Relaxed structures from a DFT study of interstitial H in amorphous In-Ga-Zn oxide (In:Ga:Zn = 4:1:1)

They can include metastable forms and reference structures, such as a clean host or a free molecule. Learned potentials proposed many of the starting structures, and made any amorphous part.

A periodic cell (Ga12HIn48O102Zn12, charge -1), relaxed in r2SCAN:
175
Lattice="13.239 0 0 0 13.239 0 0 0 13.239" pbc="T T T"
O 6.965 5.316 0.266
O 11.103 5.013 0.411
O 4.045 9.93 0.406
O 10.634 10.994 0.464
O 9.066 7.38 0.586
O 1.655 1.983 0.659
O 5.888 7.892 0.672
O 3.836 0.029 0.848
In 0.622 3.881 0.763
O 11.828 8.29 0.853
Zn 8.5 1.991 1.03
O 6.722 11.327 1.007
O 8.665 0.067 1.139
O 0.402 6.029 1.066
Ga 11.808 6.521 1.095
In 3.778 7.827 1.122
In 5.236 4.46 1.161
In 12.985 0.844 1.334
In 0.308 9.35 1.321
In 4.69 11.549 1.455
O 6.809 2.68 1.826
In 7.422 6.988 1.884
O 3.577 5.766 2.005
O 12.518 2.781 2.147
O 4.278 2.813 2.171
O 8.925 5.214 2.156
In 2.813 1.159 2.282
Ga 7.756 12.192 2.312
In 10.758 4.13 2.434
O 1.754 8.33 2.352
O 1.205 13.061 2.427
O 11.439 0.097 2.475
In 10.876 11.357 2.572
O 9.371 2.546 2.795
O 12.793 10.563 2.767
O 6.173 5.471 2.911
O 11.649 6.014 2.908
Ga 5.77 1.689 3.021
O 1.179 4.418 3.097
In 1.003 6.47 3.142
O 8.939 11.086 3.148
Zn 3.032 3.889 3.211
O 4.239 8.239 3.161
In 7.713 4.033 3.364
O 7.379 8.486 3.377
O 4.699 11.014 3.407
O 6.785 13.229 3.524
O 4.361 0.585 3.695
In 10.775 1.433 3.915
In 4.498 6.271 3.988
O 10.574 8.844 4.097
In 0.35 12.35 4.144
O 2.206 2.138 4.166
In 0.153 2.99 4.275
Ga 11.247 7.139 4.287
In 2.542 8.982 4.268
In 5.644 9.235 4.328
O 13.062 7.66 4.415
O 11.247 3.539 4.545
O 6.596 2.492 4.591
Ga 5.51 12.18 4.587
In 8.647 9.546 4.656
O 3.972 4.402 4.808
O 2.428 6.853 4.825
In 12.49 9.639 4.823
O 11.671 11.592 4.796
O 12.685 1.055 4.873
O 1.232 10.45 4.966
O 8.2 5.1 5.099
O 9.585 0.376 5.188
Ga 3.252 0.835 5.22
O 6.703 10.829 5.282
O 5.539 7.352 5.49
O 1.775 13.015 5.638
Zn 5.375 3.477 5.737
O 3.882 9.713 5.701
In 7.875 1.272 5.759
O 10.829 6.498 5.928
O 4.38 12.632 6.019
In 9.938 4.603 6.101
Zn 2.718 3.53 6.203
O 4.052 2.057 6.44
O 0.781 3.172 6.357
O 8.335 8.177 6.404
O 9.198 10.667 6.433
Zn 2.696 11.22 6.367
In 10.526 12.235 6.448
In 7.188 6.379 6.484
Ga 2.151 6.463 6.634
In 0.364 0.886 6.843
O 8.822 2.784 6.902
O 12.1 9.103 6.869
Zn 4.612 8.423 7.038
O 0.427 5.989 7.097
O 6.99 13.232 7.129
O 6.037 4.461 7.191
Zn 12.204 7.155 7.173
Zn 7.288 11.113 7.198
O 3.01 5.017 7.355
In 9.97 8.948 7.505
O 12.372 12.454 7.484
O 11.331 4.144 7.608
Ga 13.168 4.282 7.604
O 2.769 7.9 7.569
In 5.001 0.627 7.707
H 12.161 1.711 7.786
O 8.618 5.405 7.97
O 5.772 6.995 8.129
O 5.735 9.823 8.12
O 1.774 11.124 8.074
O 9.795 0.245 8.195
In 10.481 2.316 8.236
O 1.836 1.065 8.278
In 13.055 10.454 8.332
In 7.467 3.661 8.54
In 4.598 5.275 8.655
O 10.857 10.575 8.745
O 6.263 1.818 8.997
O 11.248 7.279 8.962
O 7.795 11.4 9.138
In 6.806 8.379 9.212
O 4.157 12.721 9.159
In 7.903 0.314 9.296
O 0.458 3.9 9.309
O 8.846 8.437 9.307
Zn 1.915 2.603 9.44
In 11.328 12.759 9.427
In 9.648 6.098 9.625
In 2.35 8.033 9.571
O 0.403 8.798 9.614
In 1.947 12.623 9.568
O 8.896 2.468 9.678
In 4.862 10.882 9.687
O 3.498 3.574 9.984
O 6.114 4.52 10.051
O 3.334 6.308 10.123
In 9.328 10.32 10.216
O 13.088 11.885 10.157
O 3.343 9.632 10.316
O 11.359 1.566 10.426
Ga 12.161 8.061 10.413
Zn 5.237 2.736 10.502
O 10.724 4.438 10.525
O 1.384 1.353 10.926
In 12.749 4.638 11.006
O 6.142 8.08 11.125
O 10.303 12.04 11.141
Ga 10.005 2.827 11.159
Ga 3.136 4.875 11.291
O 8.432 5.967 11.251
O 11.125 9.29 11.345
O 7.696 0.18 11.397
Ga 12.89 1.479 11.533
O 12.76 6.68 11.464
O 2.617 12.163 11.501
O 5.612 11.216 11.572
In 6.308 6.038 11.657
Zn 5.823 13.119 11.726
O 4.746 1.419 11.767
O 1.508 4.808 12.137
In 12.164 11.328 12.074
O 8.378 10.102 12.179
In 2.581 10.182 12.167
In 2.854 0.807 12.377
O 12.636 3.071 12.409
O 4.542 4.995 12.448
Zn 1.125 6.738 12.592
O 12.582 0.102 12.713
O 2.405 8.056 12.739
In 6.296 9.566 12.71
In 8.817 12.174 12.67
O 9.213 3.023 12.775
O 0.601 10.39 12.857
In 9.056 5.217 13.134
In 10.019 9.026 13.177

A periodic cell (Ga12HIn48O102Zn12, charge -1), relaxed in HSE06:
175
Lattice="13.239 0 0 0 13.239 0 0 0 13.239" pbc="T T T"
O 6.955 5.357 0.277
O 11.084 5.023 0.425
O 3.997 9.956 0.42
O 10.644 10.986 0.462
O 9.048 7.405 0.582
O 1.659 1.98 0.658
In 0.63 3.865 0.742
O 5.881 7.967 0.718
O 3.792 0.003 0.846
O 11.842 8.272 0.839
Zn 8.512 1.997 1.036
O 6.7 11.347 0.987
O 8.662 0.06 1.115
O 0.404 5.99 1.079
Ga 11.823 6.51 1.104
In 3.778 7.862 1.142
In 5.228 4.498 1.17
In 0.294 9.354 1.336
In 12.992 0.852 1.351
In 4.681 11.548 1.459
O 6.822 2.691 1.847
In 7.412 7.022 1.881
O 3.611 5.795 2.002
O 12.541 2.797 2.14
O 4.285 2.835 2.159
O 8.93 5.225 2.164
In 2.82 1.172 2.271
Ga 7.75 12.191 2.289
In 10.765 4.14 2.437
O 1.723 8.329 2.375
O 11.43 0.12 2.473
O 1.199 13.087 2.451
In 10.873 11.387 2.56
O 9.391 2.562 2.79
O 12.766 10.569 2.762
O 6.186 5.496 2.913
O 11.646 6.022 2.913
Ga 5.78 1.7 3.028
O 1.19 4.438 3.145
O 8.943 11.094 3.13
Zn 3.041 3.891 3.224
In 0.99 6.473 3.158
O 4.216 8.249 3.183
In 7.715 4.054 3.359
O 7.372 8.501 3.386
O 4.734 11.019 3.4
O 6.783 13.223 3.506
O 4.363 0.604 3.671
In 10.785 1.449 3.916
In 4.506 6.283 3.99
O 10.571 8.841 4.11
In 0.357 12.351 4.15
O 2.215 2.14 4.159
In 0.165 2.992 4.274
Ga 11.248 7.143 4.294
In 2.523 8.966 4.289
In 5.636 9.239 4.327
O 13.055 7.674 4.415
O 11.258 3.535 4.533
O 6.612 2.491 4.597
In 8.65 9.551 4.647
Ga 5.536 12.175 4.584
O 3.991 4.418 4.808
O 2.42 6.854 4.837
In 12.472 9.648 4.822
O 11.684 11.607 4.796
O 12.694 1.065 4.87
O 1.216 10.446 4.949
O 8.199 5.084 5.115
O 9.601 0.412 5.199
Ga 3.262 0.832 5.203
O 6.703 10.814 5.293
O 5.551 7.359 5.491
O 1.779 13.021 5.636
Zn 5.381 3.478 5.741
O 3.866 9.715 5.698
In 7.891 1.294 5.768
O 10.845 6.468 5.917
O 4.395 12.644 5.99
In 9.942 4.595 6.096
Zn 2.727 3.527 6.201
O 4.054 2.045 6.437
O 0.785 3.177 6.351
O 8.368 8.175 6.383
O 9.216 10.681 6.412
Zn 2.672 11.218 6.362
In 10.53 12.252 6.434
In 7.206 6.393 6.487
Ga 2.15 6.455 6.641
In 0.352 0.881 6.836
O 8.828 2.788 6.911
O 12.079 9.103 6.867
Zn 4.621 8.43 7.037
O 6.995 0.005 7.102
O 0.429 5.994 7.121
O 6.043 4.457 7.199
Zn 12.186 7.149 7.183
Zn 7.307 11.124 7.197
O 3.025 5.017 7.351
In 9.954 8.975 7.506
O 12.353 12.459 7.487
O 11.334 4.125 7.588
Ga 13.168 4.279 7.597
O 2.785 7.881 7.577
In 5.016 0.609 7.685
H 12.154 1.71 7.795
O 8.616 5.4 7.98
O 5.8 6.991 8.131
O 1.738 11.118 8.073
O 9.801 0.256 8.199
In 10.48 2.32 8.241
O 5.715 9.817 8.171
O 1.779 1.058 8.297
In 13.031 10.445 8.338
In 7.465 3.658 8.537
In 4.609 5.284 8.646
O 10.859 10.567 8.755
O 6.273 1.794 8.985
O 11.227 7.268 8.98
O 7.841 11.42 9.113
O 4.127 12.7 9.101
In 6.786 8.379 9.242
In 7.914 0.312 9.288
O 0.454 3.902 9.303
O 8.819 8.47 9.291
In 11.321 12.757 9.425
Zn 1.897 2.593 9.463
In 9.652 6.07 9.627
In 2.332 8.011 9.558
O 0.391 8.776 9.593
In 1.917 12.617 9.554
O 8.901 2.483 9.674
In 4.774 10.872 9.689
O 3.495 3.559 9.987
O 6.108 4.504 10.037
O 3.328 6.297 10.113
In 9.329 10.32 10.216
O 13.071 11.885 10.16
O 3.306 9.593 10.337
O 11.35 1.556 10.446
Ga 12.158 8.048 10.416
Zn 5.221 2.7 10.482
O 10.748 4.431 10.507
O 1.375 1.338 10.95
In 12.763 4.64 10.994
O 10.319 12.026 11.142
Ga 10.004 2.843 11.157
O 6.17 8.037 11.151
Ga 3.154 4.866 11.286
O 8.449 5.929 11.254
O 11.124 9.274 11.349
O 7.708 0.154 11.379
O 12.791 6.669 11.446
Ga 12.88 1.476 11.548
O 5.612 11.175 11.534
O 2.616 12.136 11.464
In 6.33 5.992 11.635
O 4.737 1.363 11.742
Zn 5.844 13.081 11.717
O 1.53 4.799 12.137
In 12.17 11.338 12.081
O 8.39 10.113 12.18
In 2.555 10.169 12.179
In 2.854 0.769 12.364
O 12.649 3.086 12.394
O 4.566 4.97 12.435
Zn 1.138 6.715 12.612
O 12.583 0.108 12.738
In 6.313 9.566 12.698
In 8.839 12.177 12.655
O 9.207 3.041 12.768
O 2.392 8.057 12.784
O 0.587 10.39 12.874
In 9.046 5.232 13.161
In 10.033 9.025 13.174

A periodic cell (Ga12HIn48O102Zn12, charge -1), relaxed in r2SCAN:
175
Lattice="13.239 0 0 0 13.239 0 0 0 13.239" pbc="T T T"
O 6.929 5.524 0.254
O 11.071 5.067 0.448
O 10.695 11.033 0.394
O 8.93 7.539 0.496
O 5.813 8.145 0.643
O 1.698 1.966 0.728
In 0.722 3.884 0.834
O 3.351 10.009 0.783
O 3.894 13.222 0.845
O 11.815 8.317 0.903
O 6.728 11.304 0.89
O 8.682 0.101 1.01
Zn 8.523 2.029 1.037
In 5.26 4.476 1.134
O 0.429 6.009 1.12
Ga 11.864 6.541 1.085
In 3.714 7.88 1.093
In 0.333 9.421 1.322
In 4.694 11.402 1.346
In 13.015 0.884 1.409
O 6.828 2.755 1.797
In 7.332 7.091 1.839
O 3.621 5.784 1.89
Ga 7.726 12.238 2.148
O 4.303 2.788 2.162
O 12.548 2.825 2.199
O 8.937 5.282 2.159
In 2.859 1.059 2.295
In 10.767 4.156 2.447
O 1.642 8.251 2.371
O 11.43 0.168 2.517
In 10.899 11.439 2.488
O 1.194 13.031 2.484
O 9.382 2.565 2.82
O 12.742 10.548 2.79
O 6.175 5.514 2.9
Ga 5.803 1.708 2.977
O 11.665 6.06 2.961
O 8.944 11.137 2.966
O 4.194 8.239 3.138
Zn 3.04 3.79 3.237
O 1.217 4.423 3.171
In 0.877 6.456 3.24
In 7.724 4.08 3.348
O 6.801 0.007 3.404
O 7.336 8.504 3.416
O 4.746 11.001 3.353
O 4.41 0.59 3.725
In 4.422 6.252 3.915
In 10.748 1.451 4.013
O 2.215 2.096 4.159
In 2.501 8.976 4.228
In 0.303 12.367 4.205
In 0.158 2.984 4.316
O 10.454 8.817 4.344
Ga 11.189 7.129 4.374
In 5.577 9.222 4.364
O 12.981 7.662 4.548
In 8.559 9.771 4.5
Ga 5.499 12.214 4.499
O 6.649 2.474 4.559
O 11.238 3.594 4.576
O 3.98 4.383 4.8
O 2.386 6.85 4.819
O 11.614 11.572 4.819
O 12.672 1.078 4.925
In 12.449 9.648 4.883
O 1.197 10.437 4.959
O 8.221 5.134 5.086
O 9.598 0.29 5.249
Ga 3.264 0.811 5.226
O 6.714 10.858 5.215
O 5.42 7.299 5.459
O 1.78 13.005 5.643
Zn 5.382 3.409 5.688
O 3.838 9.673 5.697
In 7.885 1.224 5.768
O 4.381 12.588 5.992
O 10.695 6.647 6.099
Zn 2.743 3.496 6.223
In 9.908 4.622 6.159
Zn 2.686 11.197 6.338
O 4.084 2.028 6.425
O 0.815 3.086 6.413
In 7.015 6.248 6.431
O 9.182 10.529 6.397
Ga 2.145 6.44 6.63
In 10.54 12.123 6.587
O 7.926 8.126 6.683
In 0.451 0.891 6.911
O 8.817 2.769 6.875
O 0.406 5.877 6.932
O 12.062 9.048 6.97
H 12.474 12.459 7.033
Zn 4.555 8.351 7.055
In 9.899 8.611 7.099
O 6.969 13.176 7.115
O 6.04 4.38 7.162
Zn 7.254 11.051 7.158
O 3.003 4.996 7.349
Zn 12.315 7.127 7.301
O 11.365 4.069 7.558
Ga 13.196 4.224 7.647
O 2.71 7.861 7.622
In 4.957 0.564 7.723
O 8.641 5.357 7.981
O 5.769 9.749 8.037
O 1.658 11.192 7.987
O 5.697 6.921 8.128
O 9.77 0.234 8.195
In 10.458 2.307 8.225
O 2.065 1.022 8.282
O 12.306 1.38 8.36
In 7.481 3.605 8.536
In 13.076 10.358 8.456
O 11.025 11 8.534
In 4.593 5.183 8.653
In 7.073 8.284 8.861
O 6.261 1.766 8.969
O 11.513 6.961 9.107
O 9.153 8.416 9.136
O 7.813 11.296 9.094
In 7.885 0.246 9.239
O 4.264 12.554 9.177
O 0.559 4.003 9.352
Zn 1.9 2.563 9.454
In 11.452 13.006 9.473
In 9.747 6.006 9.617
In 2.05 12.57 9.558
O 8.906 2.456 9.692
In 2.441 7.95 9.676
O 0.469 8.707 9.664
In 5.009 10.712 9.689
O 3.529 3.521 9.962
O 6.151 4.452 10.014
In 9.531 10.338 9.985
O 13.161 11.907 10.1
O 3.437 6.237 10.159
O 3.28 9.706 10.223
Zn 5.257 2.668 10.502
O 10.791 4.367 10.53
Ga 12.254 7.948 10.5
O 11.236 1.508 10.822
O 6.377 8.066 10.876
O 1.366 1.399 10.972
In 12.789 4.633 11.067
O 10.397 12.028 11.055
Ga 9.962 2.841 11.219
O 8.489 5.917 11.219
O 11.188 9.285 11.222
O 7.626 0.058 11.313
Ga 3.189 4.795 11.304
In 6.356 6.017 11.517
O 2.572 12.173 11.53
O 4.742 1.324 11.728
Ga 12.899 1.517 11.659
O 12.77 6.649 11.679
O 5.459 11.05 11.687
Zn 5.769 12.984 11.724
O 8.53 10.14 12.005
In 12.237 11.371 12.024
In 2.572 10.178 12.124
O 1.591 4.782 12.193
In 2.847 0.801 12.404
O 4.662 4.839 12.373
O 12.7 3.12 12.528
O 2.567 7.958 12.507
In 6.6 9.468 12.509
In 8.917 12.204 12.544
Zn 1.225 6.702 12.675
O 0.545 10.21 12.723
O 12.737 0.064 12.797
O 9.13 3.123 12.802
In 10.102 9.055 13.084
In 9.03 5.306 13.171

A periodic cell (Ga12HIn48O102Zn12, charge -1), relaxed in HSE06:
175
Lattice="13.239 0 0 0 13.239 0 0 0 13.239" pbc="T T T"
O 6.94 5.528 0.26
O 10.695 11.014 0.385
O 11.066 5.056 0.473
O 8.962 7.528 0.514
O 5.841 8.176 0.643
O 1.691 1.963 0.738
O 3.422 10.019 0.743
In 0.713 3.872 0.829
O 3.842 13.211 0.847
O 11.821 8.29 0.868
O 6.711 11.384 0.86
O 8.707 0.101 0.99
Zn 8.537 2.035 1.044
In 5.261 4.505 1.14
O 0.415 5.985 1.14
Ga 11.852 6.526 1.115
In 3.742 7.904 1.098
In 0.297 9.406 1.338
In 13.027 0.882 1.436
In 4.7 11.429 1.353
O 6.837 2.761 1.817
In 7.343 7.112 1.827
O 3.654 5.816 1.893
Ga 7.727 12.267 2.13
O 4.309 2.812 2.158
O 12.562 2.828 2.204
O 8.944 5.269 2.169
In 2.856 1.078 2.293
O 1.619 8.269 2.393
O 11.434 0.175 2.528
In 10.77 4.152 2.465
In 10.895 11.461 2.457
O 1.192 13.052 2.525
O 9.396 2.566 2.83
O 12.703 10.542 2.788
O 6.193 5.54 2.893
Ga 5.802 1.726 2.989
O 11.645 6.062 2.975
O 8.949 11.166 2.95
O 4.182 8.252 3.146
O 1.22 4.44 3.204
In 0.876 6.464 3.247
Zn 3.044 3.796 3.254
In 7.722 4.093 3.347
O 4.784 11.008 3.34
O 6.802 0.016 3.401
O 7.341 8.522 3.408
O 4.407 0.604 3.704
In 4.436 6.263 3.908
In 10.759 1.456 4.019
O 2.223 2.104 4.165
In 2.492 8.966 4.242
In 0.304 12.372 4.231
In 0.163 2.99 4.316
O 10.448 8.822 4.326
In 5.579 9.228 4.349
Ga 11.181 7.14 4.378
O 12.969 7.668 4.544
In 8.57 9.795 4.466
Ga 5.52 12.215 4.493
O 6.652 2.478 4.569
O 11.243 3.588 4.576
O 4 4.402 4.799
O 2.382 6.854 4.821
O 11.636 11.582 4.847
O 12.682 1.092 4.924
In 12.432 9.653 4.878
O 1.185 10.43 4.944
O 8.204 5.118 5.104
Ga 3.27 0.807 5.216
O 6.721 10.846 5.211
O 9.614 0.315 5.264
O 5.433 7.308 5.445
Zn 5.38 3.411 5.702
O 3.835 9.681 5.683
O 1.782 13.013 5.657
In 7.899 1.24 5.76
O 4.397 12.6 5.963
O 10.677 6.649 6.091
Zn 2.746 3.489 6.226
In 9.897 4.628 6.165
Zn 2.659 11.193 6.335
O 4.081 2.016 6.43
O 0.81 3.099 6.408
In 7.004 6.243 6.436
O 9.192 10.52 6.369
Ga 2.146 6.43 6.627
In 10.534 12.124 6.589
O 7.92 8.095 6.723
In 0.431 0.908 6.911
O 8.812 2.772 6.875
O 0.411 5.893 6.973
Zn 4.567 8.357 7.04
O 12.031 9.05 6.963
H 12.485 12.473 7.048
In 9.877 8.616 7.108
O 6.978 13.191 7.083
O 6.041 4.381 7.178
Zn 7.268 11.045 7.155
O 3.019 4.995 7.342
Zn 12.289 7.126 7.299
O 11.359 4.068 7.543
Ga 13.188 4.226 7.645
O 2.722 7.855 7.603
In 4.987 0.547 7.694
O 8.645 5.333 8.001
O 1.645 11.158 8.002
O 5.692 6.915 8.126
O 5.77 9.746 8.072
O 9.773 0.241 8.194
In 10.446 2.31 8.207
O 2.002 1.024 8.303
O 12.275 1.385 8.35
In 7.473 3.597 8.539
In 13.052 10.361 8.453
O 11.029 11.021 8.527
In 4.587 5.194 8.663
In 7.066 8.272 8.868
O 6.271 1.743 8.962
O 11.465 6.969 9.102
O 9.132 8.468 9.131
O 7.86 11.328 9.06
O 4.219 12.537 9.097
In 7.9 0.241 9.227
O 0.548 3.992 9.348
Zn 1.891 2.559 9.486
In 2.019 12.569 9.54
In 11.448 13.016 9.474
In 9.759 5.946 9.626
In 2.406 7.943 9.63
O 0.442 8.695 9.631
O 8.921 2.469 9.683
In 4.923 10.712 9.667
O 3.527 3.523 9.981
O 6.143 4.442 10.009
In 9.534 10.354 9.978
O 3.382 6.234 10.144
O 13.145 11.912 10.107
O 3.272 9.644 10.266
Zn 5.24 2.638 10.489
O 10.82 4.342 10.528
Ga 12.238 7.935 10.486
O 11.241 1.486 10.849
O 6.406 8.01 10.878
O 1.363 1.388 11.006
In 12.808 4.621 11.062
O 10.406 12.016 11.059
Ga 9.973 2.83 11.217
O 8.519 5.883 11.233
O 11.187 9.271 11.221
O 7.659 0.056 11.296
Ga 3.2 4.805 11.315
In 6.394 5.979 11.517
O 2.582 12.143 11.489
O 12.806 6.63 11.629
O 5.506 11.037 11.614
O 4.737 1.278 11.713
Ga 12.898 1.506 11.69
Zn 5.815 12.968 11.725
O 8.527 10.136 12.012
In 12.239 11.383 12.032
In 2.543 10.161 12.139
O 1.609 4.769 12.213
In 2.849 0.76 12.393
O 4.678 4.858 12.375
O 12.711 3.126 12.521
In 6.59 9.453 12.458
In 8.921 12.195 12.534
O 2.534 7.967 12.588
Zn 1.219 6.68 12.694
O 12.735 0.063 12.833
O 9.135 3.121 12.794
O 0.54 10.247 12.771
In 10.103 9.044 13.067
In 9.037 5.291 13.193

A periodic cell (Ga12HIn48O102Zn12, charge -1), relaxed in r2SCAN:
175
Lattice="13.239 0 0 0 13.239 0 0 0 13.239" pbc="T T T"
O 6.944 5.419 0.184
O 10.43 11.019 0.229
O 11.062 5.122 0.445
O 8.877 7.497 0.424
O 5.793 7.96 0.616
O 11.808 8.405 0.742
O 3.539 13.009 0.686
O 1.66 2.026 0.753
In 0.736 3.962 0.846
O 3.537 10.024 0.79
O 7.027 11.098 0.813
In 5.238 4.457 1.05
Ga 11.848 6.632 1.009
In 3.698 7.869 1.024
Zn 8.611 1.957 1.053
O 0.409 6.081 1.059
O 8.92 0.015 1.214
In 4.926 11.516 1.203
In 0.129 9.762 1.321
In 13.003 1.012 1.45
O 6.093 0.226 1.462
O 6.875 2.809 1.658
O 3.559 5.772 1.785
In 7.341 7.016 1.835
O 4.28 2.743 2.027
O 8.901 5.303 2.143
In 10.588 11.73 2.133
In 2.839 0.96 2.24
O 12.513 2.921 2.198
Ga 7.581 12.356 2.237
O 1.407 8.416 2.284
O 1.118 12.991 2.417
In 10.746 4.244 2.456
O 11.558 0.182 2.709
Ga 5.785 1.617 2.752
O 9.405 2.594 2.822
O 6.105 5.495 2.841
O 11.627 6.199 2.909
O 12.296 10.671 2.897
Zn 3.018 3.729 3.134
O 1.206 4.502 3.13
O 4.067 8.211 3.059
O 8.868 11.251 3.099
In 0.765 6.553 3.184
O 5.003 11.03 3.207
In 7.662 4.051 3.282
O 7.344 8.463 3.378
O 4.382 0.547 3.661
In 4.318 6.216 3.829
O 6.962 13.168 3.866
In 10.74 1.555 4.086
O 2.18 2.095 4.072
In 2.403 8.983 4.124
In 0.127 12.424 4.134
In 5.52 9.173 4.211
In 0.172 3.058 4.294
O 6.567 2.483 4.373
Ga 11.134 7.15 4.411
In 8.456 9.824 4.517
O 11.24 3.695 4.562
O 12.903 7.726 4.6
O 10.341 8.822 4.634
Ga 5.515 12.146 4.587
O 3.92 4.344 4.72
O 2.288 6.852 4.745
O 1.136 10.468 4.767
O 12.667 1.182 4.921
In 12.357 9.731 4.944
O 8.179 5.081 5.037
Ga 3.238 0.779 5.146
O 5.332 7.278 5.345
O 6.601 10.673 5.281
O 9.685 0.389 5.377
In 7.763 1.087 5.542
O 1.705 13.028 5.547
Zn 5.341 3.335 5.568
O 3.753 9.684 5.566
O 12.041 11.666 5.644
O 4.247 12.517 5.954
O 10.658 6.525 6.084
Zn 2.733 3.489 6.163
In 9.837 4.536 6.164
Zn 2.542 11.196 6.183
In 6.902 6.185 6.292
O 4.023 1.98 6.396
O 0.807 3.059 6.418
O 9.043 10.577 6.505
Ga 2.07 6.444 6.567
O 7.869 7.998 6.654
In 0.444 0.884 6.832
O 8.686 2.664 6.786
In 10.385 12.201 6.772
O 0.343 5.821 6.924
Zn 4.491 8.402 6.938
O 6.784 13.111 6.886
In 9.809 8.596 7.012
O 11.966 8.984 7.03
O 5.967 4.302 7.076
Zn 12.249 7.081 7.21
Zn 7.109 11.1 7.158
O 2.945 5.006 7.268
O 11.315 3.771 7.526
O 2.625 7.897 7.52
Ga 13.121 4.171 7.622
In 4.949 0.506 7.672
O 1.406 11.257 7.825
O 11.918 0.574 7.859
O 8.61 5.243 7.943
O 5.591 6.872 7.982
O 5.724 9.692 8.002
In 10.306 2.011 8.051
O 1.89 0.94 8.328
O 9.446 0.11 8.357
In 7.417 3.497 8.431
In 12.942 10.304 8.422
In 4.536 5.164 8.568
O 10.954 11.022 8.605
In 6.995 8.163 8.756
O 6.222 1.68 9.021
O 11.441 6.849 9.032
O 9.055 8.532 9.051
O 7.338 11.449 9.238
O 4.176 12.572 9.183
O 0.458 3.865 9.326
Zn 1.899 2.525 9.414
In 2.056 12.385 9.46
In 9.712 5.844 9.568
In 2.471 8.054 9.581
O 0.439 8.713 9.648
In 7.826 0.304 9.701
O 8.893 2.43 9.696
In 5.231 10.844 9.671
In 11.296 12.85 9.733
O 3.473 3.543 9.889
O 6.115 4.415 9.911
In 9.194 10.438 9.868
O 3.326 6.256 10.037
O 3.243 9.907 9.961
Ga 12.262 7.804 10.348
O 13.067 11.757 10.262
Zn 5.195 2.682 10.438
O 11.367 1.555 10.631
O 10.822 4.366 10.572
O 6.325 7.916 10.775
O 9.67 12.23 10.858
O 1.364 1.396 10.97
In 12.818 4.63 11.063
O 11.129 9.162 11.077
Ga 10.003 2.817 11.162
Ga 3.157 4.844 11.229
O 8.491 5.85 11.18
H 11.675 9.955 11.188
In 6.363 5.921 11.457
O 12.771 6.652 11.642
O 2.25 12.055 11.588
O 7.398 0.254 11.748
Ga 12.917 1.582 11.656
O 8.441 9.955 11.837
O 5.272 10.687 11.761
O 4.634 1.73 11.972
In 3.214 10.151 12.026
O 1.575 4.838 12.153
O 4.616 4.929 12.301
In 0.286 11.539 12.334
In 2.804 0.866 12.362
O 2.58 8.058 12.384
O 12.694 3.15 12.546
In 6.608 9.227 12.477
Zn 1.238 6.785 12.636
In 8.607 12.027 12.689
O 12.713 0.162 12.831
O 9.233 3.04 12.789
Zn 6.008 0.834 12.884
In 9.029 5.237 13.134
In 9.997 9.053 13.051
